Relaxed surfaces of Pt2NaTe3 (P-3m1)

Miller indices refer to the conventional cell with roughly a = 7.9 Å, c = 5.5 Å. A slab's termination, or an adsorbate's site, needn't be the most stable one. Unless it was free, the lattice is the bulk crystal's, which may come from another functional.

A (0001) slab (4 Na, 8 Pt and 12 Te atoms), relaxed in RPBE:
24
Lattice="8.1463 0 0 -4.0732 7.0549 0 0 0 25.1648" pbc="T T F"
Na 0 4.703 7.686
Te 2.07 1.195 8.129
Te 6.077 1.195 8.129
Te 4.073 4.665 8.129
Pt 4.073 0.019 9.418
Pt 2.053 3.518 9.418
Pt 6.093 3.518 9.418
Pt 0 0 9.473
Te 0 2.444 10.733
Te -1.956 5.833 10.733
Te 1.956 5.833 10.733
Na 4.073 2.352 11.479
Na 0 4.703 13.686
Te 2.117 1.222 14.432
Te 6.03 1.222 14.432
Te 4.073 4.611 14.432
Pt 0 0 15.692
Pt -2.02 3.537 15.747
Pt 2.02 3.537 15.747
Pt 0 7.036 15.747
Te 0 2.39 17.036
Te -2.003 5.86 17.036
Te 2.003 5.86 17.036
Na 4.073 2.352 17.479

A (0001) slab with O added as an adsorbate (4 Na, 1 O, 8 Pt and 12 Te atoms), relaxed in RPBE with the first 12 atoms held:
25
Lattice="8.1463 0 0 -4.0732 7.0549 0 0 0 25.1648" pbc="T T F"
Na 0 4.703 6.436
Te 2.07 1.195 6.879
Te 6.077 1.195 6.879
Te 4.073 4.665 6.879
Pt 0 0 8.223
Pt 4.073 0.019 8.168
Pt 2.053 3.518 8.168
Pt 6.093 3.518 8.168
Te 0 2.444 9.483
Te -1.956 5.833 9.483
Te 1.956 5.833 9.483
Na 4.073 2.352 10.229
Na -0.143 4.754 12.487
Te 6.07 1.146 12.93
Te 2.12 1.274 13.038
Te 4.106 4.572 13.098
Pt 0.027 0.003 14.307
Pt 4.065 0.12 14.448
Pt 6.062 3.287 14.398
Pt 1.986 3.562 14.393
Te -0.001 2.346 15.682
Te 2.002 5.905 15.671
Te -2.044 6.494 15.972
O -2.148 4.53 16.137
Na 4.079 3.183 16.475

A (0001) slab with O added as an adsorbate (4 Na, 1 O, 8 Pt and 12 Te atoms), relaxed in RPBE with the first 12 atoms held:
25
Lattice="8.1463 0 0 -4.0732 7.0549 0 0 0 25.1648" pbc="T T F"
Na 0 4.703 6.436
Te 2.07 1.195 6.879
Te 6.077 1.195 6.879
Te 4.073 4.665 6.879
Pt 0 0 8.223
Pt 4.073 0.019 8.168
Pt 2.053 3.518 8.168
Pt 6.093 3.518 8.168
Te 0 2.444 9.483
Te -1.956 5.833 9.483
Te 1.956 5.833 9.483
Na 4.073 2.352 10.229
Na 0.005 4.553 12.398
Te 2.043 1.267 12.966
Te 6.031 1.263 12.988
Te 4.076 4.544 13.082
Pt 4.02 0.007 14.223
Pt 4.05 7.048 14.264
Pt 6.113 3.497 14.446
Pt 2.055 3.446 14.474
Te 1.931 5.89 15.442
Te -2.013 5.889 15.604
Te -0.002 2.306 15.701
Na 4.842 1.521 16.81
O 1.698 6.498 17.224

A (0001) slab with O added as an adsorbate (4 Na, 1 O, 8 Pt and 12 Te atoms), relaxed in RPBE with the first 12 atoms held:
25
Lattice="8.1463 0 0 -4.0732 7.0549 0 0 0 25.1648" pbc="T T F"
Na 0 4.703 6.436
Te 2.07 1.195 6.879
Te 6.077 1.195 6.879
Te 4.073 4.665 6.879
Pt 0 0 8.223
Pt 4.073 0.019 8.168
Pt 2.053 3.518 8.168
Pt 6.093 3.518 8.168
Te 0 2.444 9.483
Te -1.956 5.833 9.483
Te 1.956 5.833 9.483
Na 4.073 2.352 10.229
Na 0.188 4.788 12.317
Te 6.037 1.335 13.004
Te 4.21 4.519 12.99
Te 2.167 1.222 13.178
Pt 0.032 0.003 14.165
Pt -1.838 3.61 14.342
Pt 2.159 3.602 14.438
Pt 4.214 0.02 14.451
Te 2.224 5.959 15.635
Te 0.117 2.765 15.857
Te -1.573 5.702 15.888
Na 4.265 2.436 16.14
O -0.371 4.448 17.03

A (0001) slab with CO added as an adsorbate (1 C, 4 Na, 1 O, 8 Pt and 12 Te atoms), relaxed in RPBE with the first 12 atoms held:
26
Lattice="8.1463 0 0 -4.0732 7.0549 0 0 0 25.1648" pbc="T T F"
Na 0 4.703 6.436
Te 2.07 1.195 6.879
Te 6.077 1.195 6.879
Te 4.073 4.665 6.879
Pt 0 0 8.223
Pt 4.073 0.019 8.168
Pt 2.053 3.518 8.168
Pt 6.093 3.518 8.168
Te 0 2.444 9.483
Te -1.956 5.833 9.483
Te 1.956 5.833 9.483
Na 4.073 2.352 10.229
Na -0.04 4.691 12.33
Te 2.072 1.2 13.031
Te 5.989 1.202 13.031
Te 4.032 4.595 13.029
Pt 4.031 7.036 14.279
Pt 1.976 3.519 14.361
Pt 6.086 3.519 14.363
Pt -0.043 7.017 14.368
Te -0.041 2.349 15.643
Te -2.066 5.852 15.644
Te 1.981 5.851 15.643
Na 4.031 2.336 16.124
C 3.973 3.105 18.764
O 3.943 3.5 19.83

A (0001) slab (4 Na, 8 Pt and 12 Te atoms), relaxed in RPBE with the first 12 atoms held:
24
Lattice="8.1463 0 0 -4.0732 7.0549 0 0 0 25.1648" pbc="T T F"
Na 0 4.703 6.436
Te 2.07 1.195 6.879
Te 6.077 1.195 6.879
Te 4.073 4.665 6.879
Pt 0 0 8.223
Pt 4.073 0.019 8.168
Pt 2.053 3.518 8.168
Pt 6.093 3.518 8.168
Te 0 2.444 9.483
Te -1.956 5.833 9.483
Te 1.956 5.833 9.483
Na 4.073 2.352 10.229
Na -0.015 4.717 12.329
Te 2.104 1.235 13.032
Te 6.02 1.235 13.035
Te 4.062 4.626 13.036
Pt 8.135 0.015 14.282
Pt -2.027 3.553 14.374
Pt 2.004 3.553 14.37
Pt -0.012 7.045 14.371
Te -0.01 2.379 15.652
Te -2.036 5.888 15.652
Te 2.014 5.887 15.651
Na 4.061 2.365 16.079
